Relaxed structures from a DFT study of C at the Σ5 (210)[001] symmetric tilt grain boundary in bcc Nb

They can include metastable forms and reference structures, such as a clean host or a free molecule. Learned potentials proposed many of the starting structures, and made any amorphous part.

A periodic cell (CNb136), relaxed in r2SCAN with the first 16 atoms held:
137
Lattice="6.6069 7.3867 0 -6.6069 7.3867 0 0 0 25.4443" pbc="T T T"
Nb 0 0.588 0
Nb -4.955 5.632 0
Nb -1.652 5.632 0
Nb 1.652 5.633 0
Nb 4.955 5.632 0
Nb -3.303 7.975 0
Nb 0 7.975 0
Nb 3.303 7.975 0
Nb -1.21 2.853 1.214
Nb 2.094 2.853 1.214
Nb -1.21 10.24 1.214
Nb 2.094 10.24 1.214
Nb -2.094 2.853 24.23
Nb 1.21 2.853 24.23
Nb -2.094 10.24 24.23
Nb 1.21 10.24 24.23
Nb -3.096 5.145 2.084
Nb 0.207 5.143 2.074
Nb 3.512 5.143 2.084
Nb 0.208 12.53 2.087
Nb -4.82 7.391 2.56
Nb -1.517 7.396 2.557
Nb 1.778 7.397 2.555
Nb 5.085 7.39 2.558
Nb 0.203 2.147 3.372
Nb -3.095 9.543 3.376
Nb 3.501 9.543 3.37
Nb 0.204 9.552 3.381
Nb -1.448 4.416 4.154
Nb 1.864 4.415 4.154
Nb -1.44 11.803 4.181
Nb 1.857 11.805 4.18
Nb -3.142 6.66 4.902
Nb 0.161 6.665 4.88
Nb 3.464 6.658 4.896
Nb 0.161 14.031 4.9
Nb -4.786 8.813 5.565
Nb -1.485 8.838 5.592
Nb 1.808 8.841 5.584
Nb 5.115 8.812 5.558
Nb -3.137 3.672 6.346
Nb 0.184 3.651 6.296
Nb -3.109 11.063 6.353
Nb 0.178 11.068 6.38
Nb -4.807 5.923 7.148
Nb -1.525 5.921 7.075
Nb 1.839 5.931 7.068
Nb 5.119 5.918 7.146
Nb 0.153 0.681 7.811
Nb -3.155 8.097 7.838
Nb 0.145 8.105 7.816
Nb 3.458 8.098 7.817
Nb -1.501 2.871 8.505
Nb 1.86 2.889 8.512
Nb -1.464 10.323 8.588
Nb 1.82 10.327 8.581
Nb 0.165 5.066 9.051
Nb -3.143 5.196 9.314
Nb 3.463 5.202 9.322
Nb 0.164 12.605 9.368
Nb -1.449 7.308 10.196
Nb 5.03 7.347 10.174
Nb -4.812 7.372 10.176
Nb 1.686 7.358 10.192
Nb 0.173 2.168 10.621
Nb 3.479 9.613 10.661
Nb -3.138 9.659 10.674
Nb 0.178 9.664 10.694
C 0.173 6.017 10.995
Nb -1.289 4.482 11.45
Nb 1.851 4.62 11.462
Nb -1.31 11.92 11.504
Nb 2.061 11.941 11.495
Nb -1.66 9.083 12.717
Nb 1.702 9.132 12.746
Nb 4.968 9.092 12.723
Nb -4.955 9.18 12.721
Nb 0.004 14.17 12.73
Nb -3.303 6.781 12.792
Nb 3.285 6.773 12.816
Nb -0.009 6.765 12.953
Nb 1.263 11.921 13.945
Nb -1.99 4.54 13.974
Nb 1.365 4.538 14.036
Nb -2.018 11.908 13.971
Nb -0.171 2.255 14.8
Nb -3.479 9.607 14.816
Nb -0.175 9.628 14.816
Nb 3.147 9.643 14.819
Nb -5.073 7.389 15.295
Nb 4.864 7.382 15.3
Nb -1.772 7.404 15.359
Nb 1.575 7.413 15.38
Nb -3.467 5.244 16.104
Nb 3.156 5.231 16.138
Nb -0.155 12.617 16.113
Nb -0.17 5.257 16.151
Nb -1.83 2.976 16.905
Nb 1.468 2.968 16.913
Nb -1.829 10.36 16.916
Nb 1.471 10.374 16.912
Nb -0.145 0.73 17.631
Nb -3.446 8.12 17.648
Nb 3.159 8.131 17.645
Nb -0.139 8.135 17.668
Nb -5.102 5.949 18.318
Nb -1.799 5.948 18.329
Nb 1.503 5.945 18.336
Nb 4.806 5.945 18.311
Nb -0.178 3.699 19.098
Nb 3.127 3.697 19.101
Nb -0.174 11.098 19.098
Nb 3.127 11.095 19.097
Nb -5.116 8.844 19.864
Nb 4.792 8.846 19.865
Nb -1.807 8.851 19.881
Nb 1.49 8.854 19.883
Nb -3.459 6.679 20.556
Nb -0.156 6.678 20.566
Nb 3.148 6.678 20.557
Nb -0.155 14.067 20.553
Nb -1.854 4.438 21.273
Nb 1.451 4.438 21.274
Nb -1.854 11.831 21.274
Nb 1.45 11.832 21.274
Nb -0.199 2.174 22.062
Nb -3.502 9.562 22.065
Nb -0.2 9.566 22.071
Nb 3.103 9.563 22.066
Nb -5.083 7.404 22.891
Nb -1.779 7.402 22.893
Nb 1.525 7.404 22.895
Nb 4.828 7.404 22.889
Nb -0.204 5.15 23.362
Nb -3.508 5.152 23.363
Nb 3.101 5.152 23.364
Nb -0.203 12.541 23.363

A periodic cell (CNb136), relaxed in r2SCAN with the first 16 atoms held:
137
Lattice="6.6069 7.3867 0 -6.6069 7.3867 0 0 0 25.4443" pbc="T T T"
Nb 0 0.588 0
Nb -4.955 5.632 0
Nb -1.652 5.632 0
Nb 1.652 5.633 0
Nb 4.955 5.632 0
Nb -3.303 7.975 0
Nb 0 7.975 0
Nb 3.303 7.975 0
Nb -1.21 2.853 1.214
Nb 2.094 2.853 1.214
Nb -1.21 10.24 1.214
Nb 2.094 10.24 1.214
Nb -2.094 2.853 24.23
Nb 1.21 2.853 24.23
Nb -2.094 10.24 24.23
Nb 1.21 10.24 24.23
Nb 3.503 5.149 2.086
Nb -3.103 5.151 2.084
Nb 0.2 5.152 2.082
Nb 0.201 12.536 2.084
Nb -4.832 7.399 2.554
Nb -1.53 7.403 2.557
Nb 1.769 7.401 2.556
Nb 5.076 7.399 2.554
Nb 0.191 2.166 3.375
Nb -3.111 9.554 3.384
Nb 0.191 9.555 3.383
Nb 3.493 9.554 3.379
Nb -1.461 4.434 4.169
Nb 1.84 4.432 4.175
Nb -1.462 11.817 4.178
Nb 1.842 11.818 4.177
Nb -3.165 6.671 4.896
Nb 0.134 6.674 4.895
Nb 3.439 6.665 4.892
Nb 0.136 14.051 4.89
Nb -4.817 8.835 5.576
Nb -1.517 8.844 5.589
Nb 1.783 8.839 5.581
Nb 5.09 8.835 5.562
Nb 0.152 3.692 6.337
Nb -3.156 3.695 6.35
Nb -3.155 11.082 6.364
Nb 0.145 11.082 6.36
Nb -4.839 5.938 7.134
Nb 1.775 5.937 7.132
Nb 5.072 5.931 7.134
Nb -1.532 5.95 7.127
Nb 0.114 0.713 7.783
Nb -3.192 8.117 7.819
Nb 0.11 8.115 7.823
Nb 3.409 8.103 7.794
Nb -1.524 2.956 8.499
Nb 1.808 2.954 8.533
Nb -1.517 10.347 8.567
Nb 1.781 10.336 8.552
Nb -3.205 5.221 9.312
Nb 0.12 5.225 9.29
Nb 3.419 5.219 9.341
Nb 0.113 12.603 9.345
Nb -4.872 7.347 10.131
Nb 1.728 7.349 10.146
Nb 5.013 7.347 10.103
Nb -1.583 7.389 10.15
Nb 0.114 2.2 10.58
Nb 3.435 9.583 10.64
Nb -3.19 9.616 10.694
Nb 0.126 9.624 10.676
Nb -1.371 4.491 11.394
Nb 1.788 4.425 11.515
Nb -1.413 11.891 11.484
Nb 1.96 11.87 11.47
C -0.005 3.23 12.722
Nb 3.279 6.688 12.675
Nb -0.007 6.787 12.741
Nb -5.012 9.03 12.745
Nb -1.66 9.043 12.729
Nb 1.651 9.041 12.716
Nb 5.003 9.03 12.701
Nb -0.005 14.072 12.728
Nb -3.291 6.689 12.774
Nb -1.801 4.423 13.928
Nb 1.362 4.49 14.049
Nb -1.965 11.872 13.979
Nb 1.4 11.887 13.963
Nb -3.446 9.586 14.807
Nb -0.138 9.62 14.775
Nb 3.178 9.613 14.753
Nb -0.128 2.199 14.865
Nb -5.025 7.346 15.341
Nb -1.74 7.348 15.305
Nb 4.862 7.343 15.317
Nb 1.568 7.387 15.301
Nb -3.431 5.216 16.104
Nb 3.188 5.221 16.138
Nb -0.127 12.602 16.105
Nb -0.135 5.226 16.155
Nb -1.821 2.954 16.912
Nb 1.51 2.956 16.946
Nb -1.796 10.337 16.898
Nb 1.504 10.348 16.88
Nb -0.123 8.115 17.625
Nb 3.178 8.118 17.628
Nb -0.125 0.714 17.663
Nb -3.421 8.103 17.652
Nb -5.082 5.933 18.311
Nb -1.784 5.936 18.314
Nb 4.828 5.938 18.314
Nb 1.523 5.95 18.321
Nb -0.161 3.692 19.109
Nb 3.147 3.695 19.096
Nb -0.155 11.081 19.087
Nb 3.146 11.081 19.084
Nb -5.099 8.838 19.883
Nb -1.793 8.841 19.866
Nb 1.506 8.847 19.858
Nb 4.806 8.839 19.872
Nb -3.446 6.67 20.555
Nb -0.14 6.676 20.551
Nb 3.158 6.676 20.553
Nb -0.143 14.055 20.556
Nb -1.842 4.436 21.271
Nb 1.459 4.437 21.277
Nb -1.843 11.822 21.27
Nb 1.46 11.821 21.268
Nb -0.191 2.171 22.069
Nb -3.493 9.559 22.066
Nb -0.193 9.56 22.062
Nb 3.11 9.56 22.061
Nb -5.076 7.4 22.891
Nb -1.77 7.401 22.89
Nb 1.53 7.404 22.89
Nb 4.831 7.401 22.893
Nb -3.502 5.15 23.36
Nb -0.199 5.152 23.364
Nb 3.104 5.151 23.362
Nb -0.2 12.538 23.361

A periodic cell (CNb136), relaxed in r2SCAN with the first 16 atoms held:
137
Lattice="6.6069 7.3867 0 -6.6069 7.3867 0 0 0 25.4443" pbc="T T T"
Nb 0 0.588 0
Nb -4.955 5.632 0
Nb -1.652 5.632 0
Nb 1.652 5.633 0
Nb 4.955 5.632 0
Nb -3.303 7.975 0
Nb 0 7.975 0
Nb 3.303 7.975 0
Nb -1.21 2.853 1.214
Nb 2.094 2.853 1.214
Nb -1.21 10.24 1.214
Nb 2.094 10.24 1.214
Nb -2.094 2.853 24.23
Nb 1.21 2.853 24.23
Nb -2.094 10.24 24.23
Nb 1.21 10.24 24.23
Nb -3.094 5.16 2.084
Nb 0.21 5.157 2.078
Nb 3.512 5.156 2.086
Nb 0.208 12.544 2.085
Nb 1.785 7.412 2.55
Nb -4.821 7.407 2.56
Nb -1.519 7.415 2.551
Nb 5.09 7.405 2.559
Nb 0.209 2.177 3.376
Nb -3.097 9.566 3.381
Nb 0.21 9.57 3.379
Nb 3.517 9.567 3.373
Nb 1.862 4.45 4.165
Nb -1.435 4.451 4.163
Nb -1.436 11.833 4.171
Nb 1.864 11.832 4.17
Nb -3.136 6.688 4.894
Nb 0.166 6.705 4.877
Nb 3.467 6.688 4.894
Nb 0.167 14.071 4.904
Nb -4.786 8.86 5.576
Nb -1.478 8.868 5.569
Nb 1.827 8.872 5.565
Nb 5.13 8.864 5.569
Nb -3.112 3.726 6.339
Nb 0.191 3.749 6.321
Nb -3.105 11.109 6.344
Nb 0.193 11.104 6.356
Nb -4.795 5.969 7.137
Nb -1.495 6.001 7.109
Nb 1.822 5.999 7.102
Nb 5.123 5.97 7.134
Nb 0.158 0.779 7.811
Nb -3.151 8.144 7.813
Nb 3.461 8.149 7.803
Nb 0.156 8.154 7.813
Nb -1.496 3.031 8.472
Nb 1.891 3.03 8.478
Nb -1.456 10.353 8.564
Nb 1.846 10.357 8.552
Nb -3.138 5.253 9.3
Nb 0.178 5.343 9.269
Nb 3.486 5.251 9.285
Nb 0.174 12.605 9.282
Nb -4.94 7.402 10.217
Nb -1.588 7.437 10.151
Nb 1.805 7.435 10.15
Nb 5.158 7.434 10.2
Nb 0.225 2.608 10.472
Nb 0.218 9.643 10.688
Nb -3.116 9.679 10.687
Nb 3.521 9.696 10.664
Nb -1.263 11.926 11.431
Nb 2.015 11.951 11.444
Nb -1.347 4.641 11.489
Nb 2.062 4.634 11.46
C 0.094 0.771 11.558
Nb -1.485 1.789 12.707
Nb -0.003 6.771 12.73
Nb -4.969 9.114 12.731
Nb -1.62 9.061 12.735
Nb 1.767 9.06 12.738
Nb -3.341 6.759 12.795
Nb 3.322 6.761 12.812
Nb -0.031 13.978 12.953
Nb 1.129 4.433 13.869
Nb 1.285 11.746 13.938
Nb -2.134 11.795 13.863
Nb -2.087 4.475 13.951
Nb -0.18 9.521 14.813
Nb -0.194 2.151 14.915
Nb 3.13 9.53 14.862
Nb -3.488 9.554 14.866
Nb -5.074 7.291 15.327
Nb -1.77 7.307 15.3
Nb 1.511 7.291 15.301
Nb 4.806 7.295 15.318
Nb -3.501 5.151 16.13
Nb -0.19 5.157 16.119
Nb 3.099 5.162 16.077
Nb -0.211 12.535 16.078
Nb -1.861 2.909 16.943
Nb 1.459 2.916 16.941
Nb -1.867 10.294 16.896
Nb 1.44 10.284 16.918
Nb 3.138 8.036 17.643
Nb -3.464 8.055 17.641
Nb -0.165 8.053 17.636
Nb -0.159 0.655 17.652
Nb -5.125 5.881 18.321
Nb -1.821 5.89 18.322
Nb 1.485 5.888 18.313
Nb 4.79 5.876 18.314
Nb -0.19 3.651 19.104
Nb 3.113 3.658 19.092
Nb -0.189 11.033 19.083
Nb 3.111 11.036 19.099
Nb -5.122 8.799 19.883
Nb -1.822 8.805 19.875
Nb 1.48 8.799 19.872
Nb 4.788 8.792 19.881
Nb -3.466 6.641 20.553
Nb -0.166 6.642 20.552
Nb 3.139 6.64 20.551
Nb -0.163 14.02 20.553
Nb -1.861 4.407 21.278
Nb 1.442 4.408 21.275
Nb -1.858 11.794 21.271
Nb 1.445 11.791 21.275
Nb -0.201 2.147 22.073
Nb -3.506 9.536 22.074
Nb -0.203 9.536 22.07
Nb 3.102 9.534 22.07
Nb -5.085 7.383 22.889
Nb -1.783 7.386 22.891
Nb 1.518 7.387 22.889
Nb 4.824 7.384 22.889
Nb -3.51 5.136 23.364
Nb -0.207 5.139 23.366
Nb 3.096 5.138 23.362
Nb -0.207 12.524 23.364

A periodic cell (CNb136), relaxed in r2SCAN with the first 16 atoms held:
137
Lattice="6.6069 7.3867 0 -6.6069 7.3867 0 0 0 25.4443" pbc="T T T"
Nb 0 0.588 0
Nb -4.955 5.632 0
Nb -1.652 5.632 0
Nb 1.652 5.633 0
Nb 4.955 5.632 0
Nb -3.303 7.975 0
Nb 0 7.975 0
Nb 3.303 7.975 0
Nb -1.21 2.853 1.214
Nb 2.094 2.853 1.214
Nb -1.21 10.24 1.214
Nb 2.094 10.24 1.214
Nb -2.094 2.853 24.23
Nb 1.21 2.853 24.23
Nb -2.094 10.24 24.23
Nb 1.21 10.24 24.23
Nb -3.093 5.133 2.078
Nb 0.219 5.133 2.076
Nb 3.518 5.131 2.076
Nb 0.217 12.518 2.08
Nb 1.795 7.386 2.543
Nb -4.814 7.373 2.573
Nb -1.516 7.374 2.564
Nb 5.101 7.376 2.56
Nb 0.217 2.135 3.364
Nb -3.094 9.518 3.37
Nb 0.212 9.522 3.363
Nb 3.52 9.526 3.357
Nb -1.431 4.402 4.165
Nb 1.876 4.407 4.156
Nb -1.423 11.787 4.165
Nb 1.875 11.784 4.171
Nb -3.124 6.626 4.924
Nb 0.176 6.645 4.876
Nb 3.493 6.648 4.877
Nb 0.184 14.022 4.917
Nb -4.774 8.804 5.577
Nb -1.47 8.781 5.559
Nb 1.835 8.783 5.558
Nb 5.14 8.796 5.551
Nb 0.172 3.676 6.304
Nb -3.059 11.054 6.305
Nb -3.097 3.63 6.355
Nb 0.211 11.013 6.351
Nb -4.754 5.835 7.124
Nb -1.453 5.853 7.135
Nb 1.836 5.941 7.112
Nb 5.132 5.865 7.108
Nb 0.144 8.021 7.813
Nb 3.51 8.035 7.804
Nb 0.253 0.644 7.868
Nb -3.187 8.002 7.898
Nb 1.871 3.192 8.384
Nb -1.413 2.877 8.518
Nb -1.444 10.249 8.522
Nb 1.879 10.223 8.512
C -4.764 8.658 9.267
Nb 0.226 12.41 9.274
Nb -3.037 5.035 9.362
Nb 0.201 5.182 9.414
Nb 3.579 5.184 9.38
Nb -1.513 7.233 10.217
Nb 5.133 7.245 10.178
Nb 1.794 7.274 10.166
Nb 0.242 2.101 10.543
Nb -4.831 6.944 10.451
Nb 3.521 9.445 10.581
Nb -3.183 9.485 10.558
Nb 0.166 9.488 10.601
Nb 2.253 4.418 11.646
Nb 2.307 11.696 11.642
Nb -1.013 11.871 11.589
Nb -1.04 4.397 11.709
Nb 0.006 6.813 12.704
Nb 3.311 6.794 12.701
Nb 1.555 9.135 12.731
Nb -1.745 9.229 12.735
Nb 4.86 9.16 12.743
Nb 1.537 1.808 12.758
Nb -3.287 6.829 12.904
Nb -0.047 14.234 12.967
Nb 1.261 4.63 14.041
Nb -2.038 12.01 13.989
Nb 1.279 12.006 14.01
Nb -2.03 4.594 14.058
Nb -0.242 2.31 14.832
Nb -3.538 9.711 14.812
Nb -0.238 9.715 14.792
Nb 3.059 9.699 14.804
Nb 1.513 7.445 15.308
Nb -1.795 7.453 15.306
Nb -5.098 7.465 15.368
Nb 4.804 7.453 15.35
Nb -3.517 5.282 16.167
Nb -0.207 5.281 16.18
Nb 3.104 5.286 16.162
Nb -0.206 12.678 16.15
Nb -1.879 3.006 16.933
Nb 1.433 3.016 16.931
Nb -1.872 10.4 16.912
Nb 1.427 10.387 16.911
Nb -0.183 8.165 17.635
Nb 3.121 8.161 17.648
Nb -0.179 0.776 17.671
Nb -3.484 8.166 17.653
Nb -5.143 5.976 18.347
Nb -1.841 5.983 18.34
Nb 1.466 5.99 18.33
Nb 4.772 5.981 18.337
Nb -0.214 3.737 19.118
Nb 3.094 3.736 19.109
Nb -0.21 11.117 19.103
Nb 3.088 11.117 19.112
Nb -5.145 8.879 19.888
Nb -1.84 8.877 19.874
Nb 1.46 8.879 19.873
Nb 4.763 8.877 19.884
Nb -3.483 6.701 20.565
Nb -0.179 6.705 20.559
Nb 3.122 6.702 20.563
Nb -0.181 14.086 20.568
Nb -1.871 4.46 21.284
Nb 1.43 4.462 21.282
Nb -1.873 11.844 21.278
Nb 1.432 11.842 21.282
Nb -0.214 2.191 22.072
Nb -3.518 9.577 22.069
Nb -0.215 9.575 22.069
Nb 3.088 9.575 22.07
Nb -5.094 7.413 22.898
Nb -1.79 7.415 22.895
Nb 1.511 7.414 22.894
Nb 4.816 7.414 22.898
Nb -3.513 5.159 23.365
Nb -0.21 5.162 23.364
Nb 3.092 5.161 23.362
Nb -0.212 12.546 23.364

A periodic cell (CNb136), relaxed in r2SCAN with the first 16 atoms held:
137
Lattice="6.6069 7.3867 0 -6.6069 7.3867 0 0 0 25.4443" pbc="T T T"
Nb 0 0.588 0
Nb -4.955 5.632 0
Nb -1.652 5.632 0
Nb 1.652 5.633 0
Nb 4.955 5.632 0
Nb -3.303 7.975 0
Nb 0 7.975 0
Nb 3.303 7.975 0
Nb -1.21 2.853 1.214
Nb 2.094 2.853 1.214
Nb -1.21 10.24 1.214
Nb 2.094 10.24 1.214
Nb -2.094 2.853 24.23
Nb 1.21 2.853 24.23
Nb -2.094 10.24 24.23
Nb 1.21 10.24 24.23
Nb -3.094 5.139 2.089
Nb 0.205 5.142 2.057
Nb 3.523 5.14 2.061
Nb 0.219 12.526 2.087
Nb 1.788 7.403 2.54
Nb -4.816 7.382 2.558
Nb -1.516 7.397 2.563
Nb 5.093 7.397 2.56
Nb 0.206 2.141 3.354
Nb -3.083 9.529 3.359
Nb 0.22 9.563 3.389
Nb 3.509 9.565 3.389
Nb 1.876 4.389 4.095
Nb -1.444 4.418 4.158
Nb -1.415 11.807 4.164
Nb 1.873 11.806 4.195
Nb 0.138 6.682 4.832
Nb 3.526 6.684 4.83
Nb -3.136 6.66 4.911
Nb 0.191 14.048 4.909
Nb -4.77 8.814 5.567
Nb -1.477 8.842 5.583
Nb 1.834 8.84 5.601
Nb 5.15 8.846 5.585
Nb 0.164 3.616 6.303
Nb -3.053 11.011 6.308
Nb -3.103 3.678 6.388
Nb 0.22 11.066 6.388
Nb 1.843 5.763 6.778
Nb -1.47 5.936 7.11
Nb 5.153 5.942 7.11
Nb -4.765 5.948 7.154
Nb 0.154 0.74 7.848
Nb -3.106 8.123 7.842
Nb 0.241 8.07 7.893
Nb 3.419 8.075 7.909
Nb 1.868 2.932 8.525
Nb -1.442 2.968 8.574
C 1.847 6.724 8.627
Nb -1.426 10.355 8.563
Nb 1.876 10.377 8.607
Nb 0.27 5.25 9.211
Nb 3.445 5.268 9.23
Nb -3.061 5.27 9.308
Nb 0.191 12.653 9.302
Nb 5.07 7.45 10.223
Nb -4.825 7.457 10.183
Nb -1.497 7.46 10.2
Nb 1.765 7.492 10.539
Nb -3.053 9.716 10.65
Nb 0.241 2.341 10.656
Nb 0.222 9.757 10.717
Nb 3.555 9.766 10.721
Nb 2.067 12.082 11.448
Nb 2.124 4.648 11.493
Nb -1.157 4.701 11.451
Nb -1.238 12.059 11.455
Nb -4.853 9.235 12.737
Nb -1.524 1.866 12.764
Nb -3.334 6.884 12.806
Nb -1.555 9.248 12.771
Nb 1.768 9.306 12.832
Nb -0.045 14.277 12.814
Nb -0.07 6.899 12.999
Nb 3.272 6.876 12.986
Nb -2.202 4.524 13.815
Nb 1.115 4.513 13.86
Nb -2.175 11.911 13.872
Nb 1.12 11.939 13.861
Nb -0.191 2.227 14.903
Nb -3.498 9.613 14.879
Nb -0.2 9.624 14.921
Nb 3.122 9.63 14.946
Nb -5.122 7.365 15.297
Nb -1.836 7.371 15.335
Nb 4.788 7.368 15.335
Nb 1.467 7.377 15.375
Nb -3.552 5.229 16.096
Nb -0.261 5.228 16.098
Nb 3.043 5.225 16.107
Nb -0.251 12.614 16.108
Nb 1.416 2.974 16.938
Nb -1.899 10.368 16.948
Nb -1.885 2.983 16.962
Nb 1.407 10.378 16.974
Nb -0.195 0.716 17.648
Nb -3.499 8.1 17.64
Nb -0.196 8.101 17.666
Nb 3.105 8.107 17.668
Nb -5.158 5.943 18.322
Nb -1.853 5.936 18.326
Nb 1.45 5.927 18.343
Nb 4.752 5.934 18.332
Nb -0.218 3.697 19.102
Nb 3.083 3.694 19.097
Nb -0.221 11.09 19.107
Nb 3.084 11.092 19.11
Nb -5.148 8.836 19.88
Nb -1.843 8.836 19.886
Nb 1.459 8.839 19.896
Nb 4.763 8.837 19.891
Nb -3.488 6.674 20.558
Nb -0.186 6.669 20.567
Nb 3.12 6.669 20.568
Nb -0.183 14.06 20.56
Nb -1.877 4.437 21.279
Nb 1.429 4.434 21.28
Nb -1.874 11.822 21.281
Nb 1.429 11.826 21.282
Nb -0.216 2.169 22.076
Nb -3.518 9.555 22.075
Nb -0.214 9.557 22.078
Nb 3.088 9.557 22.077
Nb -5.094 7.399 22.891
Nb -1.792 7.398 22.894
Nb 1.512 7.397 22.896
Nb 4.817 7.399 22.895
Nb -3.515 5.149 23.367
Nb -0.213 5.146 23.366
Nb 3.092 5.146 23.367
Nb -0.21 12.536 23.366

A periodic cell (CNb136), relaxed in r2SCAN with the first 16 atoms held:
137
Lattice="6.6069 7.3867 0 -6.6069 7.3867 0 0 0 25.4443" pbc="T T T"
Nb 0 0.588 0
Nb -4.955 5.632 0
Nb -1.652 5.632 0
Nb 1.652 5.633 0
Nb 4.955 5.632 0
Nb -3.303 7.975 0
Nb 0 7.975 0
Nb 3.303 7.975 0
Nb -1.21 2.853 1.214
Nb 2.094 2.853 1.214
Nb -1.21 10.24 1.214
Nb 2.094 10.24 1.214
Nb -2.094 2.853 24.23
Nb 1.21 2.853 24.23
Nb -2.094 10.24 24.23
Nb 1.21 10.24 24.23
Nb -3.095 5.149 2.085
Nb 0.208 5.149 2.086
Nb 3.51 5.148 2.087
Nb 0.208 12.534 2.086
Nb -4.823 7.398 2.561
Nb -1.521 7.399 2.561
Nb 1.781 7.399 2.561
Nb 5.086 7.397 2.558
Nb 0.203 2.165 3.381
Nb 3.509 9.549 3.374
Nb -3.101 9.552 3.384
Nb 0.201 9.55 3.379
Nb -1.441 4.429 4.173
Nb 1.86 4.431 4.175
Nb -1.447 11.815 4.176
Nb 1.861 11.808 4.173
Nb -3.143 6.666 4.899
Nb 0.162 6.673 4.9
Nb 3.458 6.672 4.899
Nb 0.159 14.047 4.897
Nb -4.791 8.835 5.585
Nb -1.494 8.838 5.585
Nb 1.81 8.835 5.577
Nb 5.12 8.834 5.566
Nb -3.124 3.679 6.345
Nb 0.19 3.7 6.352
Nb -3.124 11.088 6.359
Nb 0.178 11.069 6.358
Nb -4.798 5.921 7.123
Nb -1.493 5.936 7.122
Nb 5.106 5.931 7.117
Nb 1.803 5.953 7.147
Nb 0.155 0.715 7.801
Nb -3.151 8.107 7.826
Nb 0.136 8.111 7.834
Nb 3.438 8.098 7.812
Nb -1.479 2.947 8.506
Nb 1.846 2.97 8.536
Nb 1.825 10.312 8.549
Nb -1.456 10.351 8.557
Nb -3.159 5.191 9.304
Nb 0.138 5.222 9.29
Nb 3.516 5.234 9.33
Nb 0.203 12.601 9.323
Nb -1.61 7.394 10.135
Nb 5.129 7.389 10.107
Nb -4.818 7.391 10.155
Nb 1.718 7.316 10.305
Nb 0.2 2.244 10.588
Nb 3.499 9.587 10.616
Nb -3.126 9.688 10.639
Nb 0.173 9.635 10.68
Nb -1.317 4.496 11.461
Nb 1.984 4.682 11.466
Nb -1.176 11.929 11.479
Nb 2.13 11.861 11.525
Nb -1.582 1.849 12.695
Nb 1.673 1.94 12.727
C 1.656 6.697 12.723
Nb -0.434 6.778 12.724
Nb 3.746 6.776 12.732
Nb 1.661 8.978 12.724
Nb 0.126 14.235 12.7
Nb -3.42 6.852 12.766
Nb -1.674 9.247 12.757
Nb -2.124 4.526 13.947
Nb 1.168 11.839 13.901
Nb 1.33 4.672 13.972
Nb -1.983 11.869 13.967
Nb -0.157 2.291 14.816
Nb 3.146 9.622 14.767
Nb -3.486 9.619 14.872
Nb -0.178 9.57 14.854
Nb 1.596 7.305 15.141
Nb -5.084 7.378 15.297
Nb -1.819 7.375 15.342
Nb 4.919 7.385 15.316
Nb -3.504 5.207 16.112
Nb -0.21 5.228 16.107
Nb -0.142 12.572 16.135
Nb 3.17 5.215 16.152
Nb -1.844 2.961 16.888
Nb 1.462 2.969 16.914
Nb -1.821 10.331 16.946
Nb 1.485 10.309 16.901
Nb -0.148 0.716 17.621
Nb -3.454 8.093 17.647
Nb -0.128 8.091 17.637
Nb 3.172 8.106 17.613
Nb -5.106 5.914 18.32
Nb -1.796 5.924 18.327
Nb 1.505 5.948 18.297
Nb 4.801 5.931 18.32
Nb -0.175 3.694 19.085
Nb 3.117 3.695 19.095
Nb -0.174 11.062 19.101
Nb 3.13 11.062 19.085
Nb -5.116 8.83 19.862
Nb -1.814 8.83 19.882
Nb 1.496 8.832 19.871
Nb 4.799 8.834 19.862
Nb -0.15 6.669 20.547
Nb 3.147 6.672 20.547
Nb -0.158 14.051 20.546
Nb -3.458 6.659 20.55
Nb -1.85 4.428 21.27
Nb 1.449 4.43 21.271
Nb -1.857 11.817 21.274
Nb 1.448 11.81 21.272
Nb -0.198 2.167 22.062
Nb -3.503 9.554 22.065
Nb -0.202 9.552 22.07
Nb 3.106 9.552 22.065
Nb -5.085 7.397 22.885
Nb -1.78 7.396 22.887
Nb 1.526 7.399 22.886
Nb 4.828 7.399 22.887
Nb -3.508 5.147 23.36
Nb -0.204 5.148 23.36
Nb 3.099 5.15 23.361
Nb -0.204 12.536 23.362
